Relaxed structures from a DFT study of the reaction O-H* + Ru(EtCp)2 → O-Ru(EtCp)* + EtCpH (first ligand exchange) on hydroxylated monoclinic HfO2(-111), with 2.3 terminal OH and 2.3 bridging OH per nm²

They can include metastable forms and reference structures, such as a clean host or a free molecule. Learned potentials proposed many of the starting structures, and made any amorphous part.

A slab (C7H20Hf36O78Ru), relaxed in r2SCAN+rVV10 with the first 45 atoms held:
142
Lattice="11.8704 0 0 -4.9449 11.0328 0 0 0 30" pbc="T T F"
H 5.751 0.775 6.004
H 0.148 4.439 6
H 6.411 8.122 6.001
O 6.536 0.742 6.556
O 0.933 4.409 6.553
O 7.196 8.091 6.554
H 7.313 2.317 6.789
H 1.708 5.995 6.787
H -3.897 9.674 6.787
O 7.827 3.063 7.194
O 2.221 6.74 7.193
O -3.384 10.418 7.194
O 10.59 0.437 7.717
O 4.985 4.115 7.717
O -0.62 7.793 7.717
O 4.18 0.523 7.891
O -1.425 4.201 7.891
O 4.84 7.878 7.891
O 1.743 1.992 8.309
Hf 9.5 2.307 8.263
O 8.008 5.67 8.308
Hf 3.895 5.984 8.263
O 2.403 9.348 8.307
Hf -1.71 9.662 8.263
Hf 6.26 0.164 8.485
O 8.253 0.694 8.528
Hf 3.756 2.563 8.468
Hf 0.655 3.841 8.484
O 2.648 4.372 8.528
Hf -1.849 6.241 8.467
Hf 6.92 7.519 8.484
O -2.957 8.05 8.527
Hf 4.416 9.918 8.467
Hf 0.508 0.409 8.787
Hf 6.774 4.087 8.787
Hf 1.168 7.764 8.787
O 5.817 2.115 9.188
O 0.213 5.793 9.187
O 6.478 9.47 9.187
O -0.555 2.245 9.378
O 5.71 5.923 9.378
O 0.105 9.6 9.378
O 8.502 3.201 9.729
O 2.897 6.879 9.728
O -2.708 10.556 9.728
O 3.701 2.774 10.432
O -1.906 6.446 10.432
O 4.37 10.137 10.44
O 6.618 0.148 10.793
O 1.008 3.823 10.78
O 7.277 7.519 10.785
O 0.205 0.293 10.945
O 6.469 3.981 10.94
O 0.863 7.656 10.938
Hf 5.495 1.98 11.293
Hf -0.113 5.651 11.29
Hf 6.148 9.331 11.296
Hf -0.27 2.277 11.548
Hf 0.387 9.633 11.539
O 4.218 0.415 11.594
O -1.38 4.089 11.611
Hf 6.004 5.961 11.552
O 4.878 7.769 11.581
O 9.632 1.674 11.703
O 4.027 5.357 11.693
O -1.597 9.039 11.685
Hf -2.7 10.853 11.749
Hf 8.507 3.512 11.768
Hf 2.91 7.17 11.754
Hf 8.364 0.119 11.994
Hf 2.756 3.797 11.979
Hf -2.854 7.46 11.986
O 2.431 9.149 12.349
O 1.77 1.797 12.352
O 8.033 5.487 12.353
O 7.234 1.961 12.499
O 1.627 5.621 12.493
O -3.992 9.303 12.549
O 4.544 2.994 12.843
O -1.054 6.679 12.839
O 5.215 10.292 12.896
O -0.274 2.548 13.577
O 5.998 6.305 13.568
O 0.381 9.917 13.563
O 8.813 3.517 13.929
O 3.178 7.179 13.919
O -2.382 10.895 13.912
O 8.028 0.014 14.075
O 2.432 3.665 14.081
O -3.158 7.365 14.088
Hf 1.473 1.697 14.507
Hf 2.122 9.034 14.484
Hf 7.693 5.431 14.59
O 5.603 1.4 14.744
O -0.005 5.067 14.724
Hf 7.596 1.946 14.793
Hf 4.497 3.206 14.804
Hf 1.974 5.606 14.793
Hf -1.105 6.88 14.799
Hf -3.556 9.307 14.774
Hf 5.149 10.591 14.851
O 0.261 0.108 14.952
Hf -1.267 3.477 15.032
O 6.494 3.776 14.978
O 0.896 7.452 15.011
Hf -0.581 10.841 15.037
Hf 4.982 7.086 15.105
O 6.299 8.795 15.132
O 9.671 1.57 15.441
O 4.047 5.231 15.436
O -1.521 8.934 15.385
O 3.881 9.047 15.489
O 3.268 1.667 15.58
O -2.319 5.347 15.581
O 6.74 6.408 16.035
O 0.422 2.719 16.101
O 1.085 10.075 16.099
H 0.932 3.471 16.498
H 1.606 10.824 16.49
O 7.307 1.37 16.736
O 1.694 5.044 16.739
O -3.666 8.9 16.807
H 8.111 1.363 17.262
H 2.503 4.965 17.25
Ru 6.336 8.083 17.296
H -2.866 8.671 17.281
H 3.459 7.483 17.699
H 4.297 10.024 18.036
C 4.391 7.786 18.158
C 4.824 9.143 18.374
H 5.358 5.857 18.749
C 5.355 6.938 18.783
H -2.746 7.182 18.777
C 6.03 9.117 19.128
C 6.38 7.735 19.386
H 6.599 9.985 19.429
H -2.899 8.73 19.634
C -2.967 7.645 19.741
H 7.462 6.128 20.237
C 7.516 7.219 20.215
H -2.199 7.33 20.448
H 7.364 7.556 21.248

A slab (C7H20Hf36O78Ru), relaxed in r2SCAN+rVV10 with the first 45 atoms held:
142
Lattice="11.8704 0 0 -4.9449 11.0328 0 0 0 30" pbc="T T F"
H 5.751 0.775 6.004
H 0.148 4.439 6
H 6.411 8.122 6.001
O 6.536 0.742 6.556
O 0.933 4.409 6.553
O 7.196 8.091 6.554
H 7.313 2.317 6.789
H 1.708 5.995 6.787
H -3.897 9.674 6.787
O 7.827 3.063 7.194
O 2.221 6.74 7.193
O -3.384 10.418 7.194
O 10.59 0.437 7.717
O 4.985 4.115 7.717
O -0.62 7.793 7.717
O 4.18 0.523 7.891
O -1.425 4.201 7.891
O 4.84 7.878 7.891
O 1.743 1.992 8.309
Hf 9.5 2.307 8.263
O 8.008 5.67 8.308
Hf 3.895 5.984 8.263
O 2.403 9.348 8.307
Hf -1.71 9.662 8.263
Hf 6.26 0.164 8.485
O 8.253 0.694 8.528
Hf 3.756 2.563 8.468
Hf 0.655 3.841 8.484
O 2.648 4.372 8.528
Hf -1.849 6.241 8.467
Hf 6.92 7.519 8.484
O -2.957 8.05 8.527
Hf 4.416 9.918 8.467
Hf 0.508 0.409 8.787
Hf 6.774 4.087 8.787
Hf 1.168 7.764 8.787
O 5.817 2.116 9.188
O 0.213 5.793 9.187
O 6.478 9.47 9.187
O -0.556 2.245 9.378
O 5.71 5.923 9.378
O 0.104 9.6 9.378
O 8.502 3.201 9.728
O 2.897 6.879 9.728
O -2.708 10.556 9.728
O 3.706 2.784 10.428
O -1.908 6.452 10.433
O 4.375 10.146 10.44
O 6.623 0.142 10.803
O 1.009 3.837 10.777
O 7.289 7.528 10.795
O 0.199 0.293 10.947
O 6.472 3.978 10.941
O 0.865 7.661 10.95
Hf 5.495 1.975 11.295
Hf -0.108 5.653 11.281
Hf 6.155 9.335 11.294
Hf -0.272 2.287 11.533
Hf 6.003 5.968 11.537
O 4.875 7.775 11.54
O 4.22 0.411 11.556
O -1.392 4.088 11.594
Hf 0.378 9.64 11.598
O 9.628 1.667 11.721
O 4.041 5.368 11.714
O -1.598 9.033 11.695
Hf -2.689 10.866 11.736
Hf 8.504 3.493 11.766
Hf 2.91 7.186 11.761
Hf 8.354 0.105 11.998
Hf 2.773 3.805 11.973
Hf -2.852 7.463 12.004
O 1.762 1.821 12.319
O 8.029 5.466 12.354
O 2.424 9.153 12.375
O 7.221 1.947 12.527
O 1.636 5.633 12.497
O -3.973 9.32 12.572
O 4.552 2.967 12.841
O -1.073 6.637 12.832
O 5.193 10.256 12.892
O 6.051 6.414 13.535
O -0.274 2.594 13.556
O 0.376 9.938 13.623
O -2.337 10.946 13.839
O 3.228 7.211 13.933
O 8.761 3.514 13.95
O 8.035 0.001 14.097
O 2.45 3.683 14.072
O -3.208 7.33 14.112
Hf 1.476 1.72 14.455
Hf 7.735 5.425 14.539
Hf 2.105 9.051 14.52
Hf -3.508 9.386 14.746
O 0.241 0.161 14.828
Hf 7.563 1.903 14.816
Hf 4.447 3.145 14.833
O 0.037 5.039 14.764
Hf 2.008 5.628 14.787
Hf -1.091 6.834 14.784
Hf 5.174 10.598 14.834
O 5.565 1.373 14.861
Hf -1.267 3.464 15.033
O 0.921 7.431 14.993
O 6.469 3.803 15.062
Hf 5.093 7.222 15.067
O 6.415 8.847 15.149
O -1.486 8.789 15.17
Hf -0.713 10.791 15.202
O 9.685 1.569 15.421
O 4.169 5.269 15.361
O 3.208 1.707 15.595
O -2.327 5.312 15.578
O 3.943 9.047 15.553
O 0.42 2.696 16.102
O 6.614 6.273 16.05
O 1.053 10.025 16.15
H 0.951 3.435 16.486
O -2.604 10.38 16.457
H 1.591 10.759 16.54
O 7.408 1.252 16.746
O 1.826 5.032 16.715
H 1.909 0.111 16.856
Ru 5.576 4.67 16.934
H 8.261 1.17 17.182
H 2.67 4.99 17.175
H 8.536 6.065 17.846
H 5.589 1.981 17.975
C 5.518 3.012 18.284
H 3.325 3.405 18.31
C 4.331 3.779 18.443
H 7.68 3.551 18.577
C 6.644 3.851 18.598
C 4.713 5.111 18.836
H 6.491 7.221 18.788
C 6.145 5.144 18.945
C 8.42 6.268 18.911
H 4.048 5.932 19.065
H -2.942 7.206 19.136
C 6.947 6.359 19.284
H 8.925 5.477 19.469
H 6.843 6.537 20.362

A slab (C7H20Hf36O78Ru), relaxed in r2SCAN+rVV10 with the first 45 atoms held:
142
Lattice="11.8704 0 0 -4.9449 11.0328 0 0 0 30" pbc="T T F"
H 5.751 0.775 6.004
H 0.148 4.439 6
H 6.411 8.122 6.001
O 6.536 0.742 6.556
O 0.933 4.409 6.553
O 7.196 8.091 6.554
H 7.313 2.317 6.789
H 1.708 5.995 6.787
H -3.897 9.674 6.787
O 7.827 3.063 7.194
O 2.221 6.74 7.193
O -3.384 10.418 7.194
O 10.59 0.437 7.717
O 4.985 4.115 7.717
O -0.62 7.793 7.717
O 4.18 0.523 7.891
O -1.425 4.201 7.891
O 4.84 7.878 7.891
O 1.743 1.992 8.309
Hf 9.5 2.307 8.263
O 8.008 5.67 8.308
Hf 3.895 5.984 8.263
O 2.403 9.348 8.307
Hf -1.71 9.662 8.263
Hf 6.26 0.164 8.485
O 8.253 0.694 8.528
Hf 3.756 2.563 8.468
Hf 0.655 3.841 8.484
O 2.648 4.372 8.528
Hf -1.849 6.241 8.467
Hf 6.92 7.519 8.484
O -2.957 8.05 8.527
Hf 4.416 9.918 8.467
Hf 0.508 0.409 8.787
Hf 6.774 4.087 8.787
Hf 1.168 7.764 8.787
O 5.817 2.116 9.188
O 0.213 5.793 9.187
O 6.478 9.47 9.187
O -0.556 2.245 9.378
O 5.71 5.923 9.378
O 0.104 9.6 9.378
O 8.502 3.201 9.728
O 2.897 6.879 9.728
O -2.708 10.556 9.728
O 3.706 2.782 10.428
O -1.91 6.45 10.434
O 4.369 10.13 10.44
O 6.62 0.14 10.798
O 1.007 3.839 10.775
O 7.285 7.524 10.806
O 0.201 0.291 10.946
O 6.47 3.978 10.94
O 0.863 7.663 10.946
Hf 5.497 1.975 11.29
Hf -0.111 5.655 11.282
Hf 6.155 9.335 11.295
Hf -0.271 2.284 11.536
O 4.222 0.414 11.563
O -1.388 4.085 11.59
Hf 5.999 5.965 11.553
O 4.882 7.771 11.575
Hf 0.377 9.639 11.598
O 9.63 1.66 11.705
O 4.035 5.37 11.705
O -1.599 9.035 11.693
Hf -2.689 10.871 11.734
Hf 8.51 3.482 11.756
Hf 2.906 7.187 11.76
Hf 8.352 0.104 11.998
Hf 2.76 3.812 11.966
Hf -2.848 7.465 12.006
O 1.767 1.822 12.314
O 8.03 5.456 12.352
O 2.415 9.152 12.377
O 7.228 1.942 12.511
O 1.634 5.644 12.496
O -3.969 9.325 12.572
O 4.545 2.984 12.835
O -1.072 6.642 12.833
O 5.195 10.271 12.88
O -0.268 2.576 13.559
O 6.026 6.325 13.582
O 0.364 9.931 13.628
O -2.339 10.951 13.843
O 8.809 3.505 13.922
O 3.23 7.222 13.936
O 2.438 3.689 14.052
O -3.216 7.317 14.103
O 3.086 11.023 14.096
Hf 1.494 1.726 14.461
Hf 7.747 5.357 14.496
Hf 2.094 9.054 14.523
Hf -3.519 9.38 14.735
O 0.241 0.15 14.846
O 5.563 1.381 14.832
Hf 7.559 1.91 14.816
Hf 4.501 3.222 14.793
O 0.023 5.033 14.759
Hf 2.009 5.617 14.801
Hf -1.102 6.829 14.788
Hf 5.172 10.582 14.824
Hf -1.256 3.45 15.04
O 6.505 3.765 14.953
O 0.916 7.431 15.004
Hf 5.032 7.164 15.098
O 6.395 8.809 15.09
O -1.508 8.787 15.195
Hf -0.711 10.823 15.195
O 9.676 1.551 15.43
O 4.079 5.269 15.41
O 3.244 1.761 15.575
O -2.337 5.298 15.581
O 3.933 9.035 15.566
O 0.432 2.682 16.105
O 6.689 6.246 16.111
O 1.052 10.049 16.155
H 0.953 3.436 16.488
O -2.608 10.423 16.462
H 1.567 10.799 16.544
O 1.746 4.998 16.733
H 1.916 0.177 16.829
O 7.335 1.361 16.767
H 8.168 1.312 17.245
H 2.571 4.934 17.221
H 6.682 9.812 17.711
Ru 6.497 6.998 17.825
H 4.221 8.708 18.007
H -2.681 8.818 18.366
C 6.412 9.013 18.388
C 5.115 8.42 18.541
C 7.33 8.331 19.257
C -3.079 8.61 19.364
C 5.233 7.372 19.514
H -2.57 7.722 19.748
H 4.442 6.708 19.824
H -3.274 10.713 19.867
C 6.583 7.333 19.958
C -2.8 9.815 20.267
H -1.728 10 20.329
H 7.001 6.607 20.639
H -3.182 9.654 21.277
